Relaxed structures from a DFT study of the aqueous equilibrium [Ru(NH3)4(H2O)2]²⁺ + NH3 ⇌ [Ru(NH3)5(H2O)]²⁺ + H2O

They can include metastable forms and fragments. Learned potentials proposed many of the starting structures.

A dissolved species (17 H, 5 N, 1 O and 1 Ru atoms, charge +2, singlet), relaxed in B3LYP-D4 in a continuum of water:
24
pbc="F F F"
Ru -0.029 -0.079 0.027
N -0.824 0.061 -1.963
H -0.097 0.129 -2.682
H -1.393 -0.75 -2.225
H -1.427 0.877 -2.105
N 1.143 1.646 -0.316
H 1.996 1.672 0.252
H 1.459 1.728 -1.287
H 0.652 2.522 -0.114
N -1.64 1.137 0.759
H -1.394 1.675 1.596
H -2.467 0.59 1.018
H -1.968 1.826 0.075
N 1.576 -1.311 -0.701
H 2.459 -1.162 -0.204
H 1.789 -1.159 -1.691
H 1.375 -2.311 -0.612
N 0.768 -0.239 2.016
H 1.785 -0.119 2.052
H 0.387 0.452 2.669
H 0.583 -1.152 2.441
O -1.2 -1.915 0.401
H -1.961 -1.795 0.992
H -1.572 -2.325 -0.397

A dissolved species (17 H, 5 N, 1 O and 1 Ru atoms, charge +2, singlet), relaxed in B3LYP-D4 in a continuum of water:
24
pbc="F F F"
Ru -0.067 0.011 -0.06
N -1.079 1.749 0.693
H -1.357 1.668 1.676
H -1.939 1.962 0.18
H -0.509 2.6 0.64
N 1.614 0.44 1.148
H 1.578 1.367 1.583
H 2.497 0.418 0.628
H 1.735 -0.221 1.922
N 0.938 -1.73 -0.822
H 0.371 -2.265 -1.487
H 1.807 -1.51 -1.319
H 1.201 -2.395 -0.089
N 0.769 1.192 -1.649
H 1.681 0.852 -1.969
H 0.915 2.173 -1.396
H 0.172 1.207 -2.481
N -0.918 -1.178 1.512
H -0.275 -1.888 1.875
H -1.211 -0.63 2.327
H -1.753 -1.691 1.212
O -1.817 -0.396 -1.346
H -2.634 -0.566 -0.851
H -1.718 -1.168 -1.927

A dissolved species with 12 outer waters (41 H, 5 N, 13 O and 1 Ru atoms, charge +2, singlet), relaxed in B3LYP-D4 in a continuum of water:
60
pbc="F F F"
Ru 1.19 -1.196 -0.062
N 0.736 0.568 1.062
H 0.368 0.365 1.996
H 0.024 1.142 0.607
H 1.539 1.188 1.198
N 3.239 -1.014 0.431
H 3.465 -0.146 0.925
H 3.829 -1.024 -0.41
H 3.584 -1.769 1.031
N 1.603 -2.965 -1.226
H 0.904 -3.092 -1.965
H 2.511 -2.94 -1.698
H 1.599 -3.831 -0.681
N 1.499 -0.001 -1.828
H 2.463 -0.059 -2.17
H 1.289 0.992 -1.684
H 0.905 -0.298 -2.606
N 0.849 -2.399 1.69
H 1.71 -2.742 2.125
H 0.345 -1.891 2.425
H 0.288 -3.233 1.494
O -0.924 -1.345 -0.619
H -1.579 -1.54 0.094
H -1.09 -1.943 -1.387
O -1.658 -1.024 6.034
H -1.53 -1.967 6.227
H -2.585 -0.855 6.264
O -0.122 3.893 1.291
H 0.716 3.964 1.773
H -0.67 3.27 1.827
O -1.343 -0.113 -4.084
H -0.523 0.232 -4.47
H -1.476 0.409 -3.255
O -3.38 1.168 0.653
H -2.858 1.63 1.347
H -2.838 1.243 -0.167
O -1.718 1.069 -1.607
H -1.374 0.229 -1.217
H -0.995 1.735 -1.48
O -1.052 -0.33 3.414
H -1.295 -0.603 4.328
H -1.677 -0.796 2.813
O 0.29 2.887 -1.262
H 0.165 3.284 -0.367
H 0.19 3.626 -1.902
O -2.695 -1.34 1.422
H -3.074 -0.462 1.142
H -3.448 -1.938 1.54
O -1.03 -2.62 -2.999
H -1.148 -1.763 -3.481
H -1.773 -3.177 -3.276
O -0.009 4.959 -3.108
H -0.724 4.792 -3.743
H 0.778 5.093 -3.661
O -1.788 2.202 2.706
H -1.496 1.321 3.061
H -2.26 2.638 3.432
O 4.433 -0.974 -2.405
H 5.306 -0.672 -2.701
H 4.319 -1.836 -2.834
